Relaxed structures from a DFT study of Al on N's site in a stack of monoclinic ZrO2(010) between TiN(001) electrodes with 5.5 more O per nm²

They can include metastable forms and reference structures, such as a clean host or a free molecule. Learned potentials proposed many of the starting structures, and made any amorphous part.

A periodic cell (AlN59O124Ti60Zr56), relaxed in r2SCAN:
300
Lattice="10.6607 0 0 3.6445 10.1684 0 0.5174 -0.2549 30.6042" pbc="T T T"
Ti 5.854 7.695 0.016
N 11.278 2.237 0.118
N 11.976 6.393 0.143
Ti 9.89 6.649 0.067
N 6.138 9.834 0.123
N 8.955 0.41 0.201
N 4.856 1.297 0.156
N 7.233 3.023 0.164
N 3.074 3.88 0.201
N 5.43 5.613 0.201
N 7.86 7.228 0.248
N 3.7 8.131 0.204
N 10.244 8.935 0.233
N 9.589 4.687 0.254
Ti 11.35 2.133 2.145
N 0.385 0.07 2.231
Ti 8.996 0.482 2.204
N 6.906 0.904 2.206
Ti 4.821 1.332 2.196
N 2.757 1.749 2.194
N 9.285 2.574 2.198
Ti 7.228 3.011 2.219
N 5.141 3.454 2.172
Ti 3.061 3.813 2.232
N 11.68 4.275 2.167
N 7.521 5.125 2.232
N 3.392 6.013 2.187
N 9.923 6.81 2.217
N 5.782 7.708 2.213
Ti 3.716 8.182 2.221
N 12.301 8.526 2.197
N 8.17 9.375 2.183
Ti 6.087 9.866 2.201
Ti 9.601 4.657 2.26
Ti 5.448 5.569 2.266
Ti 11.993 6.409 2.255
Ti 7.855 7.242 2.293
Ti 10.241 8.961 2.266
N 8.977 0.481 4.342
N 4.83 1.327 4.312
Ti 2.762 1.746 4.33
N 11.365 2.165 4.314
Ti 9.308 2.572 4.342
N 7.226 3.007 4.313
Ti 5.141 3.438 4.331
N 3.081 3.862 4.326
Ti 11.694 4.252 4.3
N 9.613 4.69 4.339
N 5.462 5.568 4.345
Ti 3.392 5.983 4.306
N 11.995 6.397 4.317
N 3.705 8.118 4.339
N 10.231 8.948 4.346
Ti 8.159 9.397 4.319
N 6.091 9.811 4.332
Ti 0.377 0.08 4.382
Ti 6.911 0.902 4.36
Ti 7.529 5.116 4.365
Ti 9.924 6.816 4.352
N 7.846 7.25 4.367
Ti 5.763 7.699 4.354
Ti 12.309 8.541 4.365
Ti 8.989 0.52 6.449
Ti 4.811 1.278 6.41
Ti 7.251 2.977 6.391
Ti 3.064 3.854 6.42
Ti 9.658 4.621 6.413
Ti 5.432 5.591 6.438
Ti 12.025 6.374 6.37
Ti 7.833 7.304 6.382
Ti 3.714 8.101 6.433
N 0.37 0.058 6.527
N 6.91 0.891 6.494
N 2.777 1.742 6.475
Ti 11.383 2.172 6.462
N 9.311 2.574 6.513
N 5.16 3.431 6.452
N 11.697 4.277 6.492
N 7.549 5.122 6.462
N 3.398 5.986 6.499
N 9.915 6.816 6.468
N 5.777 7.687 6.533
N 12.301 8.545 6.499
Ti 10.217 8.976 6.451
N 8.149 9.367 6.529
Ti 6.082 9.818 6.457
N 4.861 1.363 8.432
N 9.616 4.672 8.443
N 5.546 5.549 8.418
N 11.987 6.448 8.404
N 11.428 2.152 8.477
N 7.259 2.997 8.504
N 3.138 3.841 8.454
Ti 7.503 4.94 8.511
Ti 10.094 6.741 8.489
N 10.18 8.917 8.47
N 6.022 9.769 8.47
N 8.953 0.513 8.618
Ti 6.943 0.918 8.637
Ti 5.136 3.417 8.553
N 3.699 8.107 8.601
Ti 12.286 8.543 8.631
Ti 0.368 0.124 8.714
Ti 5.634 7.726 8.65
Ti 9.371 2.669 8.948
Ti 11.744 4.248 8.909
Ti 3.309 5.955 8.874
Ti 8.171 9.571 8.863
Ti 2.826 1.725 8.984
O 3.623 0.446 10.32
O 12.681 5.179 10.334
O 7.568 5.252 10.449
O 9.929 6.368 10.434
O 5.121 3.392 10.533
O 10.668 3.538 10.483
O 6.382 7.689 10.504
O 6.79 0.791 10.644
O 4.289 6.083 10.568
O 12.021 8.586 10.592
O 10.748 0.552 10.653
O 2.479 2.568 10.701
Al 8.046 6.971 10.692
O 8.785 8.613 10.722
O 8.501 2.568 10.93
Zr 8.786 0.3 11.482
Zr 3.487 4.393 11.498
Zr 9.151 4.496 11.536
Zr 11.551 2.161 11.948
Zr 6.394 2.492 11.851
Zr 10.631 7.682 11.939
Zr 7.819 9.915 12.026
Zr 5.109 7.215 12.113
O 8.705 6.512 12.455
O 4.918 1.347 12.899
O 3.501 6.127 12.877
O 10.048 1.142 12.998
O 2.206 0.959 13.074
O 2.223 3.595 13.08
O 7.644 3.745 13.057
O 10.301 3.686 13.114
O 4.933 3.755 13.124
O 4.101 8.63 13.135
O 6.693 8.636 13.098
O 12.046 8.914 13.053
O 7.477 1.14 13.171
O 9.401 8.858 13.21
O 11.427 6.382 13.321
O 6.23 6.236 13.432
Zr 13.254 7.449 14.1
Zr 3.56 2.353 14.17
Zr 8.899 2.353 14.197
Zr 7.971 7.37 14.213
Zr 6.193 4.562 14.603
Zr 11.553 4.644 14.596
Zr 5.321 9.652 14.56
Zr 10.717 9.742 14.637
O 3.42 0.588 15.27
O 7.967 5.65 15.256
O 2.521 5.731 15.332
O 8.709 0.678 15.412
O 2.13 3.218 15.689
O 4.773 3.222 15.668
O 7.449 3.204 15.719
O 10.144 3.261 15.663
O 3.876 8.317 15.655
O 6.547 8.295 15.693
O 9.224 8.312 15.686
O 11.88 8.34 15.694
O 0.765 0.648 15.966
O 6.058 0.663 16.003
O 10.584 5.718 16.048
O 5.273 5.685 16.068
Zr 3.531 4.637 16.763
Zr 8.889 4.612 16.794
Zr 8.005 9.708 16.765
Zr 13.358 9.703 16.775
Zr 6.167 2.339 17.232
Zr 11.516 2.333 17.21
Zr 5.302 7.413 17.219
Zr 10.637 7.427 17.218
O 4.441 1.258 17.907
O 9.808 1.259 17.924
O 3.571 6.352 17.897
O 8.896 6.35 17.887
O 2.276 3.724 18.245
O 6.751 8.801 18.24
O 12.088 8.806 18.245
O 4.941 3.729 18.327
O 7.612 3.722 18.268
O 10.279 3.731 18.314
O 4.09 8.818 18.323
O 9.417 8.818 18.329
O 1.79 1.246 18.652
O 7.111 1.25 18.666
O 6.233 6.347 18.694
O 11.564 6.349 18.691
Zr 3.506 2.335 19.386
Zr 8.844 2.327 19.388
Zr 7.978 7.419 19.391
Zr 13.312 7.423 19.393
Zr 6.22 4.615 19.834
Zr 11.548 4.619 19.827
Zr 5.365 9.698 19.831
Zr 10.693 9.696 19.831
O 3.46 0.599 20.511
O 8.785 0.604 20.517
O 2.634 5.681 20.504
O 7.966 5.68 20.504
O 2.12 3.222 20.928
O 4.786 3.216 20.866
O 10.11 3.223 20.856
O 3.933 8.3 20.867
O 6.593 8.301 20.929
O 9.261 8.297 20.868
O 11.926 8.302 20.925
O 7.453 3.226 20.958
O 0.774 0.615 21.262
O 6.129 0.598 21.288
O 5.304 5.676 21.311
O 10.623 5.679 21.301
Zr 3.566 4.602 22.002
Zr 8.894 4.602 22.015
Zr 8.033 9.684 22
Zr 13.373 9.696 21.995
Zr 6.183 2.334 22.443
Zr 11.504 2.347 22.434
Zr 10.656 7.409 22.434
Zr 5.336 7.401 22.457
O 4.473 1.231 23.13
O 3.602 6.322 23.138
O 8.92 6.336 23.135
O 9.79 1.239 23.172
O 2.298 3.729 23.484
O 4.971 3.711 23.55
O 7.648 3.718 23.536
O 10.301 3.732 23.527
O 4.083 8.787 23.521
O 6.757 8.777 23.476
O 9.421 8.793 23.53
O 12.086 8.802 23.46
O 1.811 1.24 23.808
O 7.143 1.274 23.883
O 6.252 6.309 23.934
O 11.615 6.322 23.881
Zr 3.515 2.314 24.588
Zr 8.884 2.339 24.65
Zr 7.963 7.376 24.62
Zr 13.297 7.381 24.598
Zr 5.307 9.732 25.024
Zr 10.672 9.72 24.982
Zr 6.272 4.569 25.11
Zr 11.599 4.629 25.087
O 3.339 0.615 25.728
O 7.924 5.719 25.827
O 8.646 0.699 25.869
O 2.617 5.689 25.87
O 10.218 3.28 26.05
O 3.841 8.307 26.05
O 4.834 3.133 26.079
O 2.191 3.176 26.135
O 9.2 8.293 26.091
O 11.884 8.388 26.087
O 6.491 8.346 26.187
O 5.88 0.545 26.343
O 11.25 0.677 26.316
O 7.527 3.24 26.301
O 10.571 5.843 26.41
O 5.197 5.61 26.466
Zr 7.894 9.666 27.222
Zr 3.619 4.418 27.293
Zr 9.089 4.67 27.284
Zr 13.315 9.68 27.254
Zr 5.121 7.339 27.535
Zr 6.223 2.118 27.569
Zr 10.587 7.649 27.603
Zr 11.577 2.252 27.651
O 4.444 1.146 28.382
O 4.204 8.922 28.469
O 10.04 3.309 28.581
O 2.076 3.784 28.635
O 12.266 8.379 28.637
O 2.104 0.793 28.667
O 7.452 0.951 28.684
O 10.223 0.98 28.703
O 5.292 3.521 28.704
O 3.908 5.99 28.672
O 9.145 8.79 28.675
O 7.78 4.823 28.775
O 10.147 6.162 28.82
O 6.584 7.601 28.8
Ti 0.774 -0.12 29.978
Ti 3.365 1.226 30.072
Ti 9.817 2.387 30.268
Ti 7.406 0.751 30.485
Ti 12.315 4.006 30.544
Ti 7.978 4.879 30.537
Ti 5.535 3.33 30.588
Ti 3.907 5.883 30.589
Ti 12.699 8.29 30.555
Ti 8.823 9.014 30.598

A periodic cell (AlN59O124Ti60Zr56), relaxed in r2SCAN:
300
Lattice="10.6607 0 0 3.6445 10.1684 0 0.5174 -0.2549 30.6042" pbc="T T T"
Ti 5.909 7.708 0.017
Ti 8.355 9.28 0.019
N 11.323 2.252 0.142
Ti 9.945 6.662 0.074
N 6.191 9.845 0.136
N 9.006 0.408 0.215
N 4.906 1.319 0.167
N 7.293 3.028 0.179
N 3.122 3.887 0.229
N 5.48 5.626 0.216
N 12.033 6.398 0.174
N 3.76 8.129 0.216
N 10.297 8.938 0.243
N 9.651 4.693 0.282
N 7.912 7.239 0.256
N 0.447 0.079 2.249
Ti 9.055 0.493 2.211
N 6.967 0.913 2.217
Ti 4.88 1.344 2.215
N 2.816 1.76 2.222
Ti 11.41 2.146 2.161
N 9.346 2.583 2.24
Ti 7.294 3.018 2.236
N 5.202 3.464 2.191
N 11.739 4.282 2.215
N 7.583 5.133 2.242
N 3.449 6.017 2.215
N 9.986 6.818 2.24
N 5.844 7.715 2.223
Ti 3.779 8.183 2.231
N 12.362 8.533 2.214
N 8.232 9.386 2.192
Ti 6.15 9.875 2.214
Ti 3.114 3.831 2.258
Ti 9.665 4.657 2.28
Ti 5.51 5.576 2.281
Ti 12.053 6.414 2.274
Ti 7.916 7.25 2.309
Ti 10.303 8.973 2.278
N 9.046 0.483 4.349
N 4.897 1.337 4.328
N 11.434 2.17 4.339
N 7.29 3.018 4.323
N 5.53 5.577 4.348
N 12.064 6.406 4.336
N 3.776 8.13 4.34
Ti 8.23 9.405 4.317
N 6.16 9.822 4.341
Ti 0.448 0.083 4.389
Ti 6.976 0.911 4.374
Ti 2.83 1.752 4.36
Ti 9.372 2.572 4.414
Ti 5.2 3.444 4.352
N 3.148 3.869 4.351
Ti 11.758 4.266 4.381
N 9.68 4.701 4.362
Ti 7.598 5.128 4.369
Ti 3.468 6.001 4.366
Ti 9.996 6.832 4.383
N 7.917 7.265 4.385
Ti 5.838 7.711 4.365
Ti 12.376 8.545 4.384
N 10.302 8.96 4.357
Ti 4.889 1.304 6.418
Ti 7.29 3.003 6.405
Ti 3.146 3.842 6.438
Ti 9.702 4.667 6.447
Ti 5.55 5.578 6.429
Ti 12.093 6.408 6.406
Ti 7.926 7.299 6.397
Ti 3.797 8.147 6.431
N 0.452 0.064 6.53
Ti 9.062 0.477 6.46
N 6.98 0.904 6.496
N 2.85 1.758 6.526
Ti 11.469 2.147 6.482
N 9.377 2.576 6.524
N 5.221 3.443 6.476
N 11.766 4.28 6.525
N 7.625 5.133 6.486
N 3.482 5.998 6.495
N 10.003 6.825 6.479
N 5.86 7.7 6.527
N 12.379 8.541 6.521
Ti 10.276 8.984 6.463
N 8.23 9.379 6.549
Ti 6.176 9.83 6.462
N 4.952 1.369 8.447
N 5.596 5.548 8.44
N 7.296 3.021 8.525
Ti 7.561 4.957 8.54
N 12.103 6.408 8.525
Ti 10.171 6.794 8.483
N 10.269 8.963 8.494
N 6.114 9.771 8.482
N 9.038 0.481 8.61
Ti 6.996 0.954 8.615
N 11.482 2.165 8.576
Ti 9.385 2.576 8.604
Ti 5.199 3.448 8.598
N 3.163 3.897 8.593
N 9.702 4.66 8.557
Ti 3.478 6.013 8.611
O 7.987 7.222 8.624
Ti 5.738 7.762 8.609
N 3.8 8.141 8.602
Ti 11.789 4.265 8.658
Ti 12.392 8.548 8.661
Ti 0.446 0.091 8.771
Ti 8.274 9.567 8.883
Ti 2.905 1.705 8.991
O 3.759 0.458 10.3
O 7.727 5.202 10.445
O 10.016 6.541 10.41
O 3.845 6.022 10.505
O 6.252 7.576 10.538
O 7.062 1.069 10.627
O 5.103 3.459 10.557
Al 7.991 6.997 10.612
O 12.041 8.635 10.616
O 10.893 0.349 10.687
O 9.448 2.609 10.71
O 11.593 4.293 10.71
O 2.596 2.43 10.786
O 8.714 8.661 10.771
Zr 9.562 4.649 11.236
Zr 8.871 0.304 11.469
Zr 3.311 4.297 11.454
Zr 11.459 2.198 11.752
Zr 6.199 2.459 11.963
Zr 10.536 7.804 11.969
Zr 4.94 7.143 12.078
Zr 7.64 9.927 12.093
O 8.693 6.543 12.403
O 3.346 6.077 12.85
O 2.138 0.915 13.012
O 10.054 1.195 12.997
O 4.845 1.314 12.982
O 10.136 3.795 13.04
O 7.452 1.103 13.128
O 2.053 3.543 13.079
O 7.421 3.632 13.061
O 4.689 3.753 13.079
O 3.991 8.576 13.112
O 6.564 8.57 13.094
O 11.979 8.928 13.072
O 9.272 8.925 13.228
O 11.315 6.414 13.303
O 6.119 6.176 13.359
Zr 8.805 2.385 14.132
Zr 13.142 7.425 14.097
Zr 3.383 2.345 14.179
Zr 7.888 7.323 14.157
Zr 11.424 4.64 14.549
Zr 5.21 9.629 14.531
Zr 6.076 4.54 14.574
Zr 10.642 9.767 14.638
O 7.843 5.625 15.224
O 3.301 0.566 15.253
O 2.402 5.715 15.321
O 8.628 0.7 15.396
O 4.673 3.21 15.638
O 10.055 3.262 15.613
O 3.774 8.31 15.638
O 2.028 3.211 15.679
O 7.353 3.203 15.717
O 6.444 8.278 15.675
O 9.122 8.286 15.668
O 11.784 8.348 15.69
O 0.678 0.635 15.956
O 5.96 0.654 15.998
O 5.169 5.679 16.042
O 10.469 5.718 16.017
Zr 3.436 4.634 16.743
Zr 7.908 9.685 16.735
Zr 8.792 4.602 16.768
Zr 13.267 9.708 16.753
Zr 6.079 2.332 17.22
Zr 11.428 2.32 17.196
Zr 5.217 7.405 17.201
Zr 10.542 7.417 17.199
O 4.348 1.248 17.885
O 9.724 1.256 17.911
O 3.484 6.345 17.879
O 8.802 6.338 17.869
O 2.195 3.715 18.234
O 6.671 8.791 18.228
O 12.007 8.802 18.236
O 4.86 3.722 18.312
O 7.531 3.717 18.264
O 10.197 3.727 18.29
O 4.011 8.811 18.311
O 9.335 8.807 18.317
O 1.706 1.243 18.646
O 7.029 1.246 18.659
O 6.151 6.34 18.684
O 11.483 6.342 18.676
Zr 3.434 2.326 19.37
Zr 8.769 2.326 19.377
Zr 7.904 7.412 19.378
Zr 13.237 7.421 19.377
Zr 6.152 4.607 19.82
Zr 11.481 4.611 19.807
Zr 5.297 9.687 19.815
Zr 10.625 9.686 19.814
O 3.398 0.59 20.498
O 8.723 0.598 20.505
O 2.569 5.676 20.491
O 7.901 5.674 20.494
O 10.05 3.219 20.841
O 2.059 3.219 20.921
O 4.724 3.21 20.855
O 3.87 8.295 20.857
O 6.531 8.296 20.921
O 9.2 8.291 20.858
O 11.864 8.298 20.917
O 7.392 3.222 20.953
O 0.722 0.607 21.26
O 6.074 0.591 21.283
O 5.246 5.671 21.306
O 10.568 5.674 21.294
Zr 3.51 4.602 21.988
Zr 8.841 4.601 22.002
Zr 7.979 9.681 21.985
Zr 13.319 9.694 21.98
Zr 6.134 2.327 22.438
Zr 11.46 2.341 22.428
Zr 10.609 7.402 22.429
Zr 5.287 7.395 22.453
O 4.425 1.226 23.123
O 3.555 6.32 23.135
O 8.875 6.332 23.127
O 9.745 1.237 23.162
O 2.26 3.724 23.482
O 4.931 3.705 23.549
O 7.608 3.715 23.532
O 10.261 3.731 23.519
O 4.041 8.786 23.522
O 6.715 8.774 23.471
O 9.38 8.79 23.529
O 12.046 8.799 23.455
O 1.771 1.242 23.814
O 7.1 1.273 23.884
O 6.214 6.307 23.93
O 11.577 6.325 23.883
Zr 3.485 2.31 24.588
Zr 8.852 2.337 24.642
Zr 7.93 7.377 24.618
Zr 13.266 7.39 24.599
Zr 5.282 9.728 25.021
Zr 10.641 9.714 24.976
Zr 6.247 4.568 25.103
Zr 11.57 4.626 25.077
O 3.318 0.612 25.737
O 7.9 5.713 25.817
O 8.627 0.696 25.863
O 2.592 5.692 25.872
O 10.2 3.266 26.041
O 4.817 3.136 26.085
O 2.174 3.185 26.136
O 3.82 8.309 26.059
O 9.174 8.283 26.095
O 11.864 8.392 26.088
O 6.472 8.343 26.18
O 5.861 0.534 26.348
O 11.24 0.674 26.329
O 7.513 3.242 26.306
O 10.544 5.834 26.413
O 5.181 5.622 26.464
Zr 7.879 9.651 27.237
Zr 3.612 4.435 27.275
Zr 9.072 4.654 27.271
Zr 13.299 9.694 27.265
Zr 5.118 7.352 27.544
Zr 6.224 2.101 27.573
Zr 10.584 7.652 27.608
Zr 11.59 2.249 27.651
O 4.456 1.138 28.393
O 4.195 8.927 28.482
O 10.073 3.329 28.584
O 12.276 8.379 28.639
O 2.119 0.794 28.678
O 7.48 0.956 28.684
O 10.241 0.995 28.716
O 5.335 3.512 28.724
O 2.112 3.776 28.65
O 3.929 5.986 28.684
O 9.168 8.798 28.679
O 7.822 4.849 28.796
O 10.213 6.169 28.847
O 6.602 7.637 28.79
Ti 0.807 -0.11 29.982
Ti 3.408 1.231 30.084
Ti 9.857 2.412 30.275
Ti 7.456 0.761 30.493
Ti 12.37 4.009 30.54
Ti 5.587 3.323 30.597
Ti 8.027 4.896 30.563
Ti 3.969 5.887 30.593
Ti 12.744 8.293 30.557

A periodic cell (AlN59O124Ti60Zr56), relaxed in r2SCAN:
300
Lattice="10.6607 0 0 3.6445 10.1684 0 0.5174 -0.2549 30.6042" pbc="T T T"
Ti 5.814 7.689 0.027
N 11.222 2.244 0.137
N 11.941 6.396 0.144
Ti 9.853 6.66 0.073
N 6.103 9.841 0.137
N 8.917 0.422 0.211
N 4.82 1.305 0.172
N 7.201 3.024 0.181
N 3.038 3.873 0.206
N 5.394 5.616 0.208
N 7.824 7.234 0.247
N 3.657 8.139 0.207
N 10.203 8.932 0.238
N 9.545 4.693 0.266
N 0.343 0.074 2.244
Ti 8.953 0.496 2.202
N 6.862 0.908 2.213
Ti 4.772 1.329 2.203
N 2.712 1.753 2.226
Ti 11.307 2.141 2.153
N 9.24 2.581 2.24
Ti 7.182 3.018 2.231
N 5.098 3.456 2.185
Ti 3.02 3.813 2.235
N 11.635 4.276 2.171
N 7.477 5.127 2.24
N 3.349 6.013 2.19
N 9.885 6.805 2.22
N 5.739 7.71 2.217
Ti 3.674 8.181 2.227
N 12.258 8.532 2.197
N 8.127 9.38 2.192
Ti 6.041 9.869 2.199
Ti 9.558 4.649 2.259
Ti 5.405 5.577 2.274
Ti 11.948 6.405 2.258
Ti 7.814 7.242 2.302
Ti 10.198 8.975 2.266
N 8.928 0.483 4.338
N 4.783 1.332 4.313
N 11.31 2.172 4.315
N 7.168 3.017 4.327
Ti 5.088 3.443 4.348
N 3.03 3.87 4.329
Ti 11.647 4.273 4.299
N 9.561 4.699 4.347
Ti 3.352 5.991 4.308
N 11.951 6.401 4.325
Ti 9.878 6.825 4.346
N 3.661 8.12 4.338
N 10.191 8.953 4.332
Ti 8.115 9.386 4.347
N 6.042 9.813 4.325
Ti 0.33 0.077 4.39
Ti 6.858 0.91 4.366
Ti 2.71 1.746 4.384
Ti 9.247 2.579 4.417
Ti 7.475 5.129 4.361
N 5.41 5.571 4.35
N 7.799 7.255 4.365
Ti 5.722 7.699 4.355
Ti 12.264 8.538 4.359
Ti 8.931 0.481 6.448
Ti 4.779 1.325 6.398
Ti 11.317 2.207 6.442
Ti 7.159 3.018 6.407
Ti 3.005 3.885 6.426
Ti 9.6 4.688 6.438
Ti 11.994 6.364 6.378
Ti 7.788 7.253 6.366
Ti 3.646 8.104 6.421
Ti 10.202 8.956 6.42
Ti 6.016 9.804 6.444
N 0.318 0.068 6.531
N 6.857 0.907 6.492
N 2.715 1.749 6.492
N 9.238 2.594 6.518
N 5.09 3.438 6.476
N 11.635 4.29 6.476
N 7.483 5.131 6.509
Ti 5.374 5.583 6.451
N 3.345 5.988 6.505
N 9.887 6.815 6.463
N 5.721 7.692 6.54
N 12.26 8.532 6.493
N 8.113 9.376 6.481
N 10.183 8.942 8.436
N 4.775 1.306 8.549
N 11.313 2.203 8.505
Ti 9.242 2.615 8.535
N 7.145 3.036 8.533
N 3.051 3.805 8.454
N 9.583 4.704 8.526
N 5.43 5.536 8.464
N 11.95 6.412 8.477
Ti 10.071 6.728 8.481
O 7.86 7.234 8.505
Ti 8.197 9.533 8.52
N 6.027 9.801 8.535
N 8.895 0.495 8.598
Ti 2.676 1.737 8.609
Ti 5.056 3.391 8.604
Ti 7.386 4.98 8.58
Ti 5.537 7.792 8.614
N 3.645 8.126 8.595
Ti 12.25 8.574 8.65
Ti 0.286 0.133 8.714
Ti 6.873 0.918 8.658
Ti 3.299 5.922 8.943
Ti 11.691 4.256 8.982
Al 7.945 7.257 10.334
O 2.183 5.019 10.379
O 9.735 6.773 10.44
O 7.56 5.451 10.502
O 6.223 7.833 10.489
O 8.316 9.07 10.466
O 10.686 0.491 10.648
O 6.842 0.823 10.605
O 5.057 3.438 10.598
O 12.024 8.577 10.601
O 2.549 1.615 10.65
O 10.858 3.708 10.689
O 4.217 6.268 10.674
O 8.515 2.602 10.99
Zr 8.758 0.291 11.468
Zr 9.131 4.525 11.54
Zr 3.555 0.102 11.648
Zr 3.653 4.578 11.7
Zr 6.432 2.472 11.849
Zr 11.488 2.114 11.887
Zr 10.796 7.553 12.069
Zr 5.242 7.293 12.181
O 4.749 1.256 12.643
O 9.174 6.233 12.807
O 10.019 1.148 12.957
O 2.328 3.531 12.971
O 6.809 8.745 13.018
O 7.681 3.757 13.066
O 3.837 6.068 13.13
O 12.164 8.897 13.092
O 2.104 0.973 13.154
O 7.418 1.143 13.195
O 5.056 3.646 13.178
O 10.339 3.646 13.168
O 4.181 8.644 13.205
O 9.577 8.718 13.171
O 6.479 6.248 13.342
O 11.8 6.286 13.27
Zr 8.123 7.392 14.12
Zr 3.623 2.326 14.172
Zr 8.925 2.371 14.197
Zr 13.368 7.45 14.192
Zr 6.272 4.623 14.622
Zr 11.596 4.612 14.594
Zr 5.403 9.646 14.625
Zr 10.759 9.714 14.616
O 3.483 0.608 15.282
O 8.76 0.671 15.401
O 2.542 5.734 15.412
O 7.958 5.727 15.355
O 2.164 3.204 15.639
O 4.806 3.24 15.681
O 7.481 3.236 15.71
O 10.166 3.251 15.695
O 3.95 8.323 15.719
O 6.624 8.308 15.698
O 9.299 8.332 15.681
O 11.955 8.325 15.7
O 0.815 0.649 15.995
O 6.105 0.677 15.979
O 5.289 5.725 16.038
O 10.603 5.734 15.983
Zr 3.583 4.641 16.771
Zr 8.921 4.634 16.783
Zr 8.074 9.698 16.765
Zr 13.399 9.724 16.789
Zr 6.209 2.34 17.224
Zr 11.555 2.342 17.214
Zr 5.369 7.423 17.233
Zr 10.699 7.42 17.215
O 4.495 1.252 17.912
O 9.855 1.264 17.939
O 3.665 6.339 17.944
O 8.994 6.343 17.928
O 2.321 3.716 18.231
O 4.991 3.724 18.335
O 7.656 3.722 18.267
O 10.327 3.735 18.329
O 4.144 8.819 18.343
O 6.81 8.802 18.251
O 9.476 8.818 18.321
O 12.139 8.806 18.251
O 1.834 1.248 18.656
O 7.16 1.249 18.657
O 6.315 6.333 18.679
O 11.645 6.334 18.661
Zr 3.549 2.33 19.381
Zr 8.882 2.339 19.388
Zr 8.033 7.416 19.392
Zr 13.367 7.422 19.392
Zr 6.26 4.616 19.838
Zr 11.585 4.623 19.83
Zr 5.406 9.704 19.839
Zr 10.736 9.704 19.832
O 3.497 0.604 20.519
O 8.818 0.612 20.523
O 2.66 5.687 20.52
O 7.995 5.685 20.523
O 2.151 3.224 20.925
O 4.818 3.217 20.873
O 10.141 3.227 20.868
O 3.97 8.303 20.88
O 6.631 8.302 20.935
O 9.3 8.304 20.87
O 11.963 8.306 20.927
O 7.485 3.227 20.961
O 0.803 0.619 21.266
O 6.16 0.603 21.288
O 5.329 5.683 21.303
O 10.647 5.689 21.291
Zr 3.595 4.603 22.001
Zr 8.922 4.603 22.02
Zr 8.065 9.685 22.003
Zr 13.403 9.699 21.996
Zr 6.208 2.337 22.444
Zr 11.53 2.352 22.432
Zr 10.686 7.414 22.431
Zr 5.364 7.404 22.455
O 4.5 1.232 23.136
O 3.633 6.32 23.145
O 8.952 6.335 23.143
O 9.816 1.241 23.179
O 2.319 3.731 23.484
O 7.669 3.72 23.542
O 10.324 3.733 23.534
O 4.108 8.787 23.524
O 6.783 8.777 23.481
O 9.448 8.794 23.53
O 12.111 8.804 23.464
O 4.994 3.712 23.555
O 1.832 1.24 23.807
O 7.168 1.273 23.883
O 6.277 6.307 23.935
O 11.638 6.321 23.879
Zr 3.53 2.318 24.585
Zr 7.985 7.373 24.616
Zr 13.319 7.376 24.594
Zr 8.902 2.339 24.651
Zr 5.321 9.735 25.025
Zr 10.692 9.722 24.984
Zr 6.282 4.572 25.116
Zr 11.609 4.631 25.091
O 3.349 0.621 25.728
O 7.934 5.724 25.837
O 8.656 0.701 25.878
O 2.628 5.689 25.873
O 3.854 8.306 26.05
O 4.836 3.135 26.084
O 2.193 3.174 26.138
O 10.219 3.289 26.058
O 9.218 8.298 26.088
O 11.898 8.384 26.09
O 6.503 8.35 26.195
O 5.894 0.553 26.344
O 11.259 0.677 26.316
O 7.529 3.242 26.308
O 10.582 5.845 26.417
O 5.206 5.605 26.476
Zr 7.91 9.672 27.203
Zr 3.614 4.415 27.302
Zr 9.086 4.677 27.294
Zr 13.324 9.671 27.252
Zr 5.124 7.338 27.535
Zr 6.217 2.131 27.573
Zr 10.595 7.643 27.602
Zr 11.569 2.258 27.651
O 4.433 1.138 28.385
O 4.209 8.926 28.471
O 10.027 3.308 28.587
O 2.058 3.785 28.639
O 12.256 8.388 28.645
O 2.081 0.813 28.685
O 7.424 0.966 28.706
O 10.205 0.976 28.702
O 5.264 3.521 28.71
O 3.89 5.997 28.672
O 9.133 8.782 28.674
O 7.764 4.81 28.782
O 10.122 6.163 28.821
O 6.567 7.592 28.817
Ti 0.748 -0.116 29.985
Ti 3.351 1.232 30.072
Ti 9.78 2.38 30.257
Ti 7.368 0.757 30.505
Ti 7.945 4.882 30.546
Ti 5.499 3.338 30.599
Ti 12.278 4.008 30.56
Ti 3.867 5.887 30.585
Ti 12.67 8.286 30.569
Ti 8.786 8.994 30.575
